Relaxed structures: Fm-3m Pt(111) on P63/mmc Mg(10-11)

11 cells of Pt(111) on 4 of Mg(10-11), with [2-31] along [01-1-1]; the film is strained by +2.9% and −2.3% in the plane and −0.3% along its normal. The learned potential PET-MAD placed the film on the substrate, for up to three pairs of terminations. DFT then relaxed up to 6 Å on each side of the interface, with the rest of the substrate held and the rest of the film rigid, and the same atoms of each slab alone.

The interface (Mg40Pt66), relaxed in r2SCAN+rVV10:
106
Lattice="-4.7126 5.9012 0 -7.8544 -5.9012 0 0 0 38.4" pbc="T T F"
Mg -7.851 -4.403 7.534
Mg -9.421 1.499 7.534
Mg -6.28 1.499 7.534
Mg -3.138 1.499 7.534
Mg -10.992 -1.214 7.879
Mg -7.851 -1.214 7.879
Mg -4.709 -1.214 7.879
Mg -6.28 4.687 7.879
Mg -9.421 -3.069 9.916
Mg -6.28 -3.069 9.916
Mg -7.851 2.832 9.916
Mg -4.709 2.832 9.916
Mg -7.853 -5.814 10.337
Mg -9.424 0.087 10.337
Mg -6.282 0.087 10.337
Mg -3.141 0.087 10.337
Mg -10.996 -1.766 12.344
Mg -7.854 -1.765 12.344
Mg -4.713 -1.766 12.344
Mg -6.284 4.136 12.344
Mg -6.284 -4.507 12.746
Mg -7.854 1.394 12.746
Mg -4.713 1.394 12.746
Mg -1.571 1.394 12.746
Mg -9.38 -0.43 14.846
Mg -6.256 -0.381 14.825
Mg -3.129 -0.392 14.802
Mg -4.687 5.482 14.812
Mg -7.923 -3.242 15.141
Mg -4.805 -3.192 15.133
Mg -3.221 2.688 15.118
Mg -6.368 2.754 15.125
Mg -10.865 0.803 17.422
Mg -1.577 0.83 17.45
Mg -4.766 1.064 17.434
Mg -7.804 1.174 17.42
Mg -9.649 -2.065 17.527
Mg -6.659 -1.771 17.521
Mg -3.569 -1.711 17.524
Mg -4.919 4.05 17.539
Pt -10.929 -1.084 19.529
Pt -6.401 0.4 19.5
Pt -7.216 -4.273 19.578
Pt -5.345 -2.25 19.619
Pt -8.17 -1.645 19.634
Pt -1.032 -0.577 19.618
Pt -3.676 -0.049 19.553
Pt -9.194 0.996 19.586
Pt -2.032 2.149 19.627
Pt -4.694 2.582 19.645
Pt -7.35 3.047 19.577
Pt -5.648 -3.792 21.904
Pt -8.377 -3.236 21.93
Pt -3.898 -1.666 21.896
Pt -6.626 -1.125 21.898
Pt -9.38 -0.564 21.902
Pt -12.095 -0.014 21.897
Pt -2.235 0.507 21.918
Pt -4.933 1.002 21.904
Pt -7.633 1.532 21.89
Pt -3.24 3.204 21.923
Pt -5.934 3.701 21.913
Pt -2.43 -1.101 24.148
Pt -5.134 -0.575 24.145
Pt -7.851 -0.037 24.144
Pt -10.578 0.514 24.142
Pt -6.14 2.111 24.145
Pt -8.846 2.644 24.14
Pt -4.441 4.281 24.149
Pt -8.582 -4.845 24.154
Pt -6.854 -2.711 24.151
Pt -9.582 -2.159 24.152
Pt -3.437 1.589 24.154
Pt -7.079 -4.313 26.372
Pt -5.365 -2.167 26.372
Pt -8.078 -1.631 26.372
Pt -10.791 -1.094 26.372
Pt -0.938 -0.558 26.372
Pt -3.651 -0.021 26.372
Pt -6.365 0.515 26.372
Pt -9.078 1.052 26.372
Pt -1.938 2.125 26.372
Pt -4.651 2.661 26.372
Pt -7.364 3.198 26.372
Pt -5.58 -3.77 28.61
Pt -8.294 -3.234 28.61
Pt -3.867 -1.625 28.61
Pt -6.58 -1.088 28.61
Pt -9.293 -0.552 28.61
Pt -12.007 -0.015 28.61
Pt -2.153 0.521 28.61
Pt -4.866 1.058 28.61
Pt -7.58 1.594 28.61
Pt -3.153 3.204 28.61
Pt -5.866 3.74 28.61
Pt -8.512 -4.835 30.889
Pt -6.798 -2.689 30.889
Pt -9.512 -2.152 30.889
Pt -2.371 -1.079 30.889
Pt -5.085 -0.543 30.889
Pt -7.798 -0.006 30.889
Pt -10.511 0.53 30.889
Pt -3.371 1.603 30.889
Pt -6.084 2.14 30.889
Pt -8.798 2.676 30.889
Pt -4.371 4.285 30.889

The strained slab of Fm-3m Pt(111) alone (Pt66), relaxed in r2SCAN+rVV10:
66
Lattice="-4.7126 5.9012 0 -7.8544 -5.9012 0 0 0 25.6" pbc="T T F"
Pt -7.178 -4.325 7.224
Pt -5.464 -2.179 7.224
Pt -8.178 -1.642 7.224
Pt -10.891 -1.106 7.224
Pt -1.037 -0.57 7.224
Pt -3.75 -0.033 7.224
Pt -6.464 0.504 7.224
Pt -9.177 1.04 7.224
Pt -2.037 2.113 7.224
Pt -4.75 2.649 7.224
Pt -7.463 3.186 7.224
Pt -5.658 -3.79 9.485
Pt -8.371 -3.254 9.485
Pt -3.944 -1.644 9.485
Pt -6.657 -1.108 9.485
Pt -9.371 -0.572 9.486
Pt -12.084 -0.035 9.485
Pt -2.23 0.501 9.485
Pt -4.944 1.038 9.485
Pt -7.657 1.574 9.486
Pt -3.23 3.183 9.485
Pt -5.943 3.72 9.486
Pt -8.57 -4.864 11.703
Pt -6.856 -2.718 11.703
Pt -9.569 -2.181 11.703
Pt -2.429 -1.108 11.703
Pt -5.142 -0.572 11.703
Pt -7.856 -0.035 11.703
Pt -10.569 0.501 11.703
Pt -3.429 1.574 11.703
Pt -6.142 2.11 11.703
Pt -8.855 2.647 11.703
Pt -4.428 4.256 11.703
Pt -7.055 -4.314 13.919
Pt -5.341 -2.168 13.919
Pt -8.055 -1.631 13.919
Pt -10.768 -1.095 13.919
Pt -0.914 -0.558 13.919
Pt -3.628 -0.022 13.919
Pt -6.341 0.515 13.919
Pt -9.054 1.051 13.919
Pt -1.914 2.124 13.919
Pt -4.627 2.661 13.919
Pt -7.341 3.197 13.919
Pt -5.557 -3.771 16.157
Pt -8.27 -3.234 16.157
Pt -3.843 -1.625 16.157
Pt -6.556 -1.088 16.157
Pt -9.27 -0.552 16.157
Pt -11.983 -0.016 16.157
Pt -2.129 0.521 16.157
Pt -4.843 1.057 16.157
Pt -7.556 1.594 16.157
Pt -3.129 3.203 16.157
Pt -5.842 3.74 16.157
Pt -8.489 -4.835 18.436
Pt -6.775 -2.689 18.436
Pt -9.488 -2.153 18.436
Pt -2.348 -1.08 18.436
Pt -5.061 -0.543 18.436
Pt -7.775 -0.007 18.436
Pt -10.488 0.53 18.436
Pt -3.348 1.603 18.436
Pt -6.061 2.139 18.436
Pt -8.774 2.675 18.436
Pt -4.347 4.285 18.436
